Relaxed point defects in Sc3GeS2 (Immm)

Each is one defect in a periodic cell, named by the atoms that it adds and removes. Nearby atoms may have rearranged, and its site needn't be the most stable one. Unless it was free, the lattice is the bulk crystal's, which may come from another functional.

One Sc vacancy (Ge9S18Sc26), relaxed in r2SCAN:
53
Lattice="-11.281 0 0 5.6405 7.9768 -5.6544 22.5619 -15.9535 0" pbc="T T T"
Sc 15.063 -10.614 -3.784
Sc 18.78 -10.614 -3.784
Sc 22.562 -10.631 -3.769
S 22.562 -7.977 -3.777
Sc 11.281 -5.323 -3.769
Sc 15.063 -5.339 -3.784
Sc 18.78 -5.339 -3.784
S 7.522 -2.667 -3.766
S 11.281 -2.661 -3.769
S 15.04 -2.667 -3.766
Sc 3.755 0 -3.78
Sc 7.526 0 -3.78
S -3.759 2.667 -3.766
S 0 2.661 -3.769
S 3.759 2.667 -3.766
S 14.986 -7.977 -3.72
S 18.857 -7.977 -3.72
Sc 0 0 -3.719
S 13.162 -10.643 -1.888
S 16.921 -10.638 -1.886
S 20.681 -10.643 -1.888
Sc 9.396 -7.977 -1.875
Sc 13.166 -7.977 -1.875
Sc 16.921 -7.977 -1.935
S 1.881 -5.31 -1.888
S 5.64 -5.315 -1.886
S 9.4 -5.31 -1.888
Sc 5.64 -2.654 -1.886
Sc -1.859 -2.637 -1.871
Sc 1.859 -2.637 -1.871
S -5.64 0 -1.878
S -1.936 0 -1.935
S 1.936 0 -1.935
Sc -1.859 2.637 -1.871
Sc 1.859 2.637 -1.871
Sc -5.64 2.654 -1.886
Ge 11.281 -13.369 0
Ge 15.041 -13.295 0
Ge 18.802 -13.295 0
Sc 11.281 -10.662 0
Sc 7.527 -10.635 0
Sc 15.035 -10.635 0
Ge 3.783 -7.977 0
Ge 7.498 -7.977 0
Ge 11.281 -7.977 0
Sc -3.754 -5.319 0
Sc 0 -5.291 0
Sc 3.754 -5.319 0
Ge -3.76 -2.658 0
Ge 3.76 -2.658 0
Ge 0 -2.584 0
Sc -7.588 0 0
Sc -3.693 0 0

One S vacancy (Ge9S17Sc27), relaxed in r2SCAN:
53
Lattice="-11.281 0 0 5.6405 7.9768 -5.6544 22.5619 -15.9535 0" pbc="T T T"
Sc 16.921 -2.663 -5.654
Sc 20.682 -2.663 -5.654
Sc 5.64 2.663 -5.654
Sc 9.402 2.663 -5.654
Ge 13.161 -5.315 -5.65
Ge 16.937 -5.33 -5.638
Ge 20.666 -5.33 -5.638
Ge -1.896 5.33 -5.638
Ge 1.88 5.315 -5.65
Ge 5.656 5.33 -5.638
S 15.046 -7.977 -3.772
S 22.558 -7.977 -3.772
Sc 11.276 -5.32 -3.774
Sc 15.046 -5.32 -3.774
S 3.758 -2.659 -3.765
S 7.521 -2.659 -3.759
S 11.284 -2.659 -3.765
Sc 3.754 0 -3.785
Sc 7.521 0 -3.766
Sc 11.288 0 -3.785
S -3.76 2.659 -3.759
S 0.003 2.659 -3.765
S 3.758 2.659 -3.765
Sc -0.005 5.32 -3.774
Sc 3.765 5.32 -3.774
Sc 7.521 -5.246 -3.743
Sc -3.76 5.246 -3.743
Sc 13.161 -13.297 -1.876
Sc 16.917 -13.292 -1.873
Sc 20.686 -13.292 -1.873
S 9.404 -10.633 -1.886
S 13.161 -10.639 -1.892
S 16.918 -10.633 -1.886
Sc 9.438 -7.977 -1.89
Sc 13.161 -7.977 -1.895
Sc 16.885 -7.977 -1.89
S 5.637 -5.321 -1.886
S 9.404 -5.321 -1.886
S 13.161 -5.314 -1.892
Sc -1.875 -2.662 -1.873
Sc 1.88 -2.656 -1.876
Sc 5.636 -2.662 -1.873
S -1.873 0 -1.895
S 1.88 0 -1.892
S 5.633 0 -1.895
Sc -7.472 0 -0.052
Sc -0.048 0 -0.052
Sc 7.521 -10.631 -0.007
Ge 3.762 -7.977 -0.01
Ge 7.521 -7.977 -0.042
Ge 11.279 -7.977 -0.01
Sc 7.521 -5.323 -0.007
Sc -3.76 0 -0.001
